Relaxed structures: Fm-3m SrF2(111) on P3121 BiPO4(0001)

6 cells of SrF2(111) on 2 of BiPO4(0001), with [1-21] along [1-210]; the film is strained by −1.7% and −1.7% in the plane and +1.6% along its normal. The learned potential PET-MAD placed the film on the substrate, for up to three pairs of terminations. DFT then relaxed up to 6 Å on each side of the interface, with the rest of the substrate held and the rest of the film rigid, and the same atoms of each slab alone.

The interface (18 Bi, 72 F, 72 O, 18 P and 36 Sr atoms), relaxed in r2SCAN+rVV10:
216
Lattice="3.4763 6.0212 0 -10.429 6.0212 0 0 0 53.76" pbc="T T F"
O -0.487 3.239 7.319
O -3.018 3.397 7.306
Bi 1.585 2.76 7.497
O -6.991 9.986 7.505
O -4.482 10.322 7.55
P -1.828 3.402 8.165
P -5.702 9.85 8.356
O -1.625 4.7 9.05
O -5.623 8.475 9.026
Bi -7.048 5.591 9.235
O -1.831 2.278 9.276
Bi -0.023 6.124 9.35
O 1.297 3.933 9.375
O -8.635 7.624 9.371
O -5.782 3.879 9.459
O -1.61 7.516 9.494
O -5.649 10.855 9.586
P 1.505 2.762 10.388
P -1.978 8.721 10.363
O 0.306 2.481 11.273
O -3.161 8.364 11.277
O -7.774 9.045 11.341
O -4.311 3.035 11.354
Bi -1.862 3.18 11.357
O -0.395 5.379 11.398
Bi -5.293 9.07 11.398
O -7.429 5.238 11.479
O -5.662 6.908 11.597
O 1.341 7.026 11.679
P -6.531 6.011 12.479
P 0.468 6.074 12.502
O -5.664 5.075 13.331
O 1.289 5.074 13.331
O -7.398 6.772 13.517
O -0.445 6.772 13.517
Bi 1.666 2.886 13.563
O -0.865 3.001 13.61
Bi -1.81 8.907 13.563
O -4.341 9.022 13.61
O -3.203 3.653 13.795
O -6.679 9.675 13.795
P -1.949 3.376 14.637
P -5.425 9.397 14.637
O -1.563 4.6 15.479
O -5.039 10.621 15.479
O -2.166 2.25 15.665
Bi -6.809 6.021 15.711
Bi 0.144 6.021 15.711
O -5.643 8.271 15.665
O -5.643 3.772 15.758
O 1.31 3.772 15.758
O -8.515 7.442 15.943
O -1.563 7.442 15.943
P 1.527 2.646 16.785
P -1.949 8.667 16.785
O 0.274 2.368 17.627
O -3.203 8.389 17.627
O -4.341 3.02 17.812
O -7.818 9.041 17.812
Bi -1.81 3.135 17.859
O -7.398 5.27 17.905
O -0.445 5.27 17.905
Bi -5.287 9.157 17.859
O -5.664 6.968 18.091
O 1.289 6.968 18.091
P -6.531 6.021 18.933
P 0.421 6.021 18.933
O -5.664 5.075 19.775
O 1.289 5.074 19.775
Bi 1.666 2.886 20.007
O -7.398 6.772 19.96
O -0.445 6.772 19.96
Bi -1.81 8.907 20.007
O -0.865 3.001 20.053
O -4.341 9.022 20.053
O -3.203 3.653 20.239
O -6.679 9.675 20.239
P -1.947 3.394 21.065
P -5.421 9.414 21.083
O -5.043 10.652 21.92
O -1.575 4.587 21.956
O -2.161 2.269 22.125
O -5.631 3.802 22.146
O 1.325 3.785 22.241
Bi -6.857 6.042 22.194
Bi 0.158 5.965 22.239
O -5.64 8.311 22.154
O -8.552 7.444 22.32
O -1.614 7.436 22.302
P -1.954 8.669 23.13
P -8.884 8.643 23.25
O 0.245 2.308 24.008
O -3.209 8.465 24.025
O -4.326 2.972 24.17
Bi -1.748 3.025 24.152
O -7.766 8.922 24.236
O -0.537 5.308 24.316
Bi -5.544 9.194 24.308
O -7.28 5.453 24.415
O 1.23 6.946 24.412
O -5.518 7.134 24.882
P 0.347 6.059 25.386
P -6.362 5.999 25.539
O -5.314 4.907 25.968
Bi -2.111 8.745 26.04
O 1.205 5.142 26.18
O -0.568 6.974 26.231
F -4.426 9.448 26.369
O -7.066 6.401 26.811
F -3.877 3.24 27.727
F -0.399 1.289 27.819
F -3.642 7.221 27.826
F -7.274 9.268 27.867
F -0.424 5.124 28.343
Sr 1.972 5.222 28.529
Sr -4.946 5.323 28.603
Sr -8.518 7.331 28.556
Sr -5.076 9.11 28.683
Sr -1.515 3.16 28.811
Sr -1.426 7.117 28.844
F -2.698 9.357 29.363
F -5.962 11.246 29.433
F 0.832 3.172 29.601
F -2.779 5.185 29.618
F -6.189 7.151 29.552
F 0.829 7.24 29.639
F -5.006 5.211 31.18
F 2.021 5.216 31.155
F -8.452 7.217 31.18
F -1.525 7.241 31.243
F -4.973 9.193 31.169
F -1.507 3.21 31.252
Sr 0.839 3.212 32.045
Sr -2.67 9.248 32.05
Sr -6.128 11.243 32.007
Sr -2.682 5.204 32.09
Sr -6.158 7.211 32.063
Sr 0.839 7.195 32.091
F -0.343 1.197 32.921
F -3.819 3.204 32.921
F -7.295 5.211 32.921
F -0.343 5.211 32.921
F -3.819 7.218 32.921
F -7.295 9.225 32.921
F 0.815 3.204 34.578
F -2.661 5.211 34.578
F -6.138 7.218 34.578
F 0.815 7.218 34.578
F -2.661 9.225 34.578
F -6.138 11.232 34.578
Sr -0.343 1.197 35.443
Sr -3.82 3.204 35.443
Sr -7.296 5.211 35.443
Sr -0.343 5.211 35.443
Sr -3.82 7.218 35.443
Sr -7.296 9.225 35.443
F -1.502 3.204 36.308
F -4.978 5.211 36.308
F 1.975 5.211 36.308
F -8.454 7.218 36.308
F -1.502 7.218 36.308
F -4.978 9.225 36.308
F -0.344 1.197 37.964
F -3.82 3.204 37.964
F -7.296 5.211 37.964
F -0.344 5.211 37.964
F -3.82 7.218 37.964
F -7.296 9.225 37.964
Sr -1.502 3.204 38.83
Sr -4.978 5.211 38.83
Sr 1.974 5.211 38.83
Sr -8.455 7.218 38.83
Sr -1.502 7.218 38.83
Sr -4.978 9.225 38.83
F 0.816 3.204 39.695
F -2.66 5.211 39.695
F -6.137 7.218 39.695
F 0.816 7.218 39.695
F -2.66 9.225 39.695
F -6.137 11.232 39.695
F -1.503 3.204 41.351
F -4.979 5.211 41.351
F 1.974 5.211 41.351
F -8.455 7.218 41.351
F -1.502 7.218 41.351
F -4.979 9.225 41.351
Sr 0.813 3.208 42.218
Sr -2.663 5.215 42.218
Sr -6.14 7.222 42.218
Sr 0.813 7.222 42.218
Sr -2.663 9.229 42.218
Sr -6.14 11.236 42.218
F -0.343 1.195 43.09
F -3.819 3.202 43.09
F -7.296 5.209 43.09
F -0.343 5.209 43.09
F -3.819 7.216 43.09
F -7.296 9.223 43.09
F 0.818 3.205 44.715
F -2.658 5.212 44.715
F -6.135 7.219 44.715
F 0.818 7.219 44.715
F -2.658 9.226 44.715
F -6.135 11.233 44.715
Sr -0.34 1.199 45.59
Sr -3.816 3.206 45.59
Sr -7.293 5.213 45.59
Sr -0.34 5.213 45.59
Sr -3.816 7.22 45.59
Sr -7.293 9.227 45.59
F -1.501 3.202 46.447
F -4.977 5.209 46.447
F 1.976 5.209 46.447
F -8.453 7.216 46.447
F -1.501 7.216 46.447
F -4.977 9.223 46.447

The strained slab of Fm-3m SrF2(111) alone (72 F and 36 Sr atoms), relaxed in r2SCAN+rVV10:
108
Lattice="3.4763 6.0212 0 -10.429 6.0212 0 0 0 32" pbc="T T F"
F -0.33 1.192 6.689
F -3.806 3.199 6.689
F -7.283 5.206 6.689
F -0.33 5.206 6.689
F -3.807 7.213 6.689
F -7.283 9.22 6.689
Sr -1.49 3.198 7.547
Sr -4.967 5.205 7.547
Sr 1.986 5.205 7.547
Sr -8.443 7.212 7.547
Sr -1.49 7.212 7.547
Sr -4.967 9.219 7.547
F 0.827 3.197 8.422
F -2.649 5.204 8.422
F -6.126 7.211 8.422
F 0.827 7.211 8.422
F -2.649 9.218 8.422
F -6.126 11.225 8.422
F -1.49 3.198 10.046
F -4.966 5.205 10.046
F 1.986 5.205 10.046
F -8.443 7.212 10.046
F -1.49 7.212 10.046
F -4.966 9.219 10.046
Sr 0.826 3.198 10.917
Sr -2.65 5.205 10.917
Sr -6.127 7.212 10.917
Sr 0.826 7.212 10.917
Sr -2.65 9.219 10.917
Sr -6.127 11.226 10.917
F -0.333 1.19 11.785
F -3.809 3.198 11.785
F -7.286 5.205 11.785
F -0.333 5.205 11.785
F -3.809 7.212 11.785
F -7.286 9.219 11.785
F 0.825 3.198 13.442
F -2.652 5.205 13.442
F -6.128 7.212 13.442
F 0.825 7.212 13.442
F -2.652 9.219 13.442
F -6.128 11.226 13.442
Sr -0.334 1.19 14.307
Sr -3.81 3.197 14.307
Sr -7.286 5.204 14.307
Sr -0.334 5.204 14.307
Sr -3.81 7.211 14.307
Sr -7.286 9.218 14.307
F -1.492 3.198 15.172
F -4.968 5.205 15.172
F 1.985 5.205 15.172
F -8.444 7.212 15.172
F -1.492 7.212 15.172
F -4.968 9.219 15.172
F -0.334 1.191 16.828
F -3.81 3.198 16.828
F -7.287 5.205 16.828
F -0.334 5.205 16.828
F -3.81 7.212 16.828
F -7.287 9.219 16.828
Sr -1.492 3.197 17.694
Sr -4.969 5.204 17.694
Sr 1.984 5.204 17.694
Sr -8.445 7.211 17.694
Sr -1.492 7.211 17.694
Sr -4.969 9.218 17.694
F 0.826 3.197 18.559
F -2.651 5.205 18.559
F -6.127 7.212 18.559
F 0.826 7.212 18.559
F -2.651 9.219 18.559
F -6.127 11.226 18.559
F -1.493 3.197 20.215
F -4.969 5.205 20.215
F 1.984 5.205 20.215
F -8.445 7.212 20.215
F -1.493 7.212 20.215
F -4.969 9.219 20.215
Sr 0.823 3.201 21.082
Sr -2.654 5.208 21.082
Sr -6.13 7.215 21.082
Sr 0.823 7.215 21.082
Sr -2.654 9.222 21.082
Sr -6.13 11.229 21.082
F -0.333 1.188 21.954
F -3.809 3.195 21.954
F -7.286 5.202 21.954
F -0.333 5.202 21.954
F -3.809 7.209 21.954
F -7.286 9.216 21.954
F 0.828 3.198 23.579
F -2.648 5.205 23.579
F -6.125 7.213 23.579
F 0.828 7.213 23.579
F -2.648 9.22 23.579
F -6.125 11.227 23.579
Sr -0.33 1.192 24.454
Sr -3.807 3.199 24.454
Sr -7.283 5.206 24.454
Sr -0.33 5.206 24.454
Sr -3.807 7.213 24.454
Sr -7.283 9.22 24.454
F -1.491 3.195 25.311
F -4.967 5.202 25.311
F 1.986 5.202 25.311
F -8.443 7.209 25.311
F -1.491 7.209 25.311
F -4.967 9.216 25.311
